Relaxed structures: K(110) on ZrO2(111) (baddeleyite structure)

The metal film is strained to fit the substrate, and the learned potential PET-MAD placed it. DFT then relaxed the substrate's upper half and the film's two nearest planes, with the rest of the film rigid.

The strained film alone (28 K atoms), relaxed in r2SCAN+rVV10:
28
Lattice="4.1843 6.7435 0 -17.8 6.7435 0 0 0 32.5664" pbc="T T F"
K -0.974 2.965 15.588
K -5.448 6.088 15.711
K -14.087 6.974 15.71
K -14.23 11.635 15.748
K -9.685 4.187 15.754
K -1.219 7.969 15.76
K -9.757 8.965 15.752
K -3.386 4.199 19.309
K 0.972 6.151 19.347
K -16.688 8.049 19.318
K -12.24 5.115 19.419
K -7.905 7.038 19.424
K -3.595 8.998 19.432
K -12.339 9.918 19.426
K -1.353 2.435 23.169
K -5.841 5.326 23.169
K -14.665 6.289 23.169
K -1.505 7.252 23.169
K -10.329 8.216 23.169
K -5.993 10.142 23.169
K -14.817 11.106 23.169
K -3.597 3.881 26.918
K -12.421 4.844 26.918
K 0.739 5.807 26.918
K -8.085 6.771 26.918
K -16.909 7.734 26.918
K -3.749 8.697 26.918
K -12.573 9.661 26.918

The substrate's slab alone (72 O and 36 Zr atoms), relaxed in r2SCAN+rVV10:
108
Lattice="4.1843 6.7435 0 -17.8 6.7435 0 0 0 32.5664" pbc="T T F"
O -4.007 3.567 5.5
O -14.479 10.31 5.5
O -7.151 10.31 5.5
O -1.075 2.902 5.769
O -13.649 5.459 5.839
O -6.321 5.459 5.839
O 1.007 5.459 5.839
O -11.547 9.646 5.769
O -4.219 9.646 5.769
O -9.83 6.27 6.024
O -2.502 6.27 6.024
O -12.974 13.013 6.024
Zr -11.669 5.273 6.437
Zr -4.341 5.273 6.437
Zr 2.987 5.273 6.437
Zr -8.079 4.881 6.503
Zr -0.751 4.881 6.503
Zr -11.223 11.625 6.503
Zr -2.982 2.312 6.693
Zr -13.454 9.055 6.693
Zr -6.126 9.055 6.693
Zr 0.361 1.599 6.773
Zr -10.111 8.342 6.773
Zr -2.783 8.342 6.773
O -1.545 0.697 7.093
O -12.017 7.441 7.093
O -4.689 7.441 7.093
O -15.37 8.318 7.156
O -8.041 8.318 7.156
O -0.713 8.318 7.156
O -10.03 4.117 7.619
O -2.702 4.117 7.619
O -13.174 10.86 7.619
O -7.02 3.471 7.751
O 0.308 3.471 7.751
O -10.164 10.214 7.751
O -15.191 5.826 8.326
O -7.862 5.826 8.326
O -0.534 5.826 8.326
O -12.206 5.175 8.499
O -4.878 5.175 8.499
O 2.45 5.175 8.499
O 0.43 0.945 8.73
O -10.042 7.689 8.73
O -2.714 7.689 8.73
O -2.964 1.859 8.908
O -13.436 8.602 8.908
O -6.108 8.602 8.908
Zr -15.348 7.625 9.282
Zr -8.02 7.625 9.282
Zr -0.692 7.625 9.282
Zr -11.923 7.146 9.359
Zr -4.595 7.146 9.359
Zr 2.733 7.146 9.359
Zr -6.757 4.445 9.516
Zr 0.571 4.445 9.516
Zr -9.901 11.188 9.516
Zr -3.329 3.961 9.652
Zr -13.801 10.704 9.652
Zr -6.473 10.704 9.652
O -5.186 2.976 9.977
O -15.658 9.719 9.977
O -8.329 9.719 9.977
O -8.627 3.893 10.163
O -1.299 3.893 10.163
O -11.771 10.636 10.163
O -13.8 6.41 10.381
O -6.472 6.41 10.381
O 0.856 6.41 10.381
O -10.814 5.77 10.563
O -3.486 5.77 10.563
O -13.957 12.514 10.563
O -1.187 1.373 11.14
O -11.659 8.116 11.14
O -4.33 8.116 11.14
O -15.974 7.471 11.265
O -8.646 7.471 11.265
O -1.318 7.471 11.265
O -3.294 3.286 11.754
O -6.642 4.139 11.779
O 0.686 4.139 11.779
O -13.766 10.03 11.754
O -6.438 10.03 11.754
O -9.785 10.882 11.779
Zr -8.546 3.243 12.12
Zr -1.218 3.243 12.12
Zr -11.689 9.987 12.12
Zr -5.21 2.526 12.192
Zr -15.682 9.27 12.192
Zr -8.354 9.27 12.192
Zr -14.324 6.31 12.443
Zr -6.996 6.31 12.443
Zr 0.332 6.31 12.443
Zr -10.593 6.711 12.382
Zr -3.265 6.711 12.382
Zr 4.063 6.711 12.382
O -8.826 5.314 12.862
O -1.498 5.314 12.862
O -11.97 12.057 12.862
O -12.347 6.122 13.049
O -5.019 6.122 13.049
O 2.309 6.122 13.049
O 0.211 1.943 13.122
O -10.261 8.687 13.122
O -2.933 8.687 13.122
O -14.654 8.016 13.381
O -7.326 8.016 13.381
O 0.002 8.016 13.381

The strained film alone (28 K atoms), relaxed in r2SCAN+rVV10:
28
Lattice="4.1843 6.7435 0 -17.8 6.7435 0 0 0 32.5664" pbc="T T F"
K -2.166 2.733 15.23
K 2.17 4.66 15.23
K -6.654 5.623 15.23
K -15.478 6.587 15.23
K -2.318 7.55 15.23
K -11.142 8.513 15.23
K -6.806 10.44 15.23
K 0.078 1.288 18.979
K -4.41 4.178 18.979
K -13.234 5.142 18.979
K -0.074 6.105 18.979
K -8.898 7.068 18.979
K -4.562 8.995 18.979
K -13.386 9.958 18.979
K -2.166 2.733 22.728
K 2.17 4.66 22.728
K -6.654 5.623 22.728
K -15.478 6.587 22.728
K -2.318 7.55 22.728
K -11.142 8.513 22.728
K -6.806 10.44 22.728
K 0.078 1.288 26.476
K -4.41 4.178 26.476
K -13.234 5.142 26.476
K -0.074 6.105 26.476
K -8.898 7.068 26.476
K -4.562 8.995 26.476
K -13.386 9.958 26.476
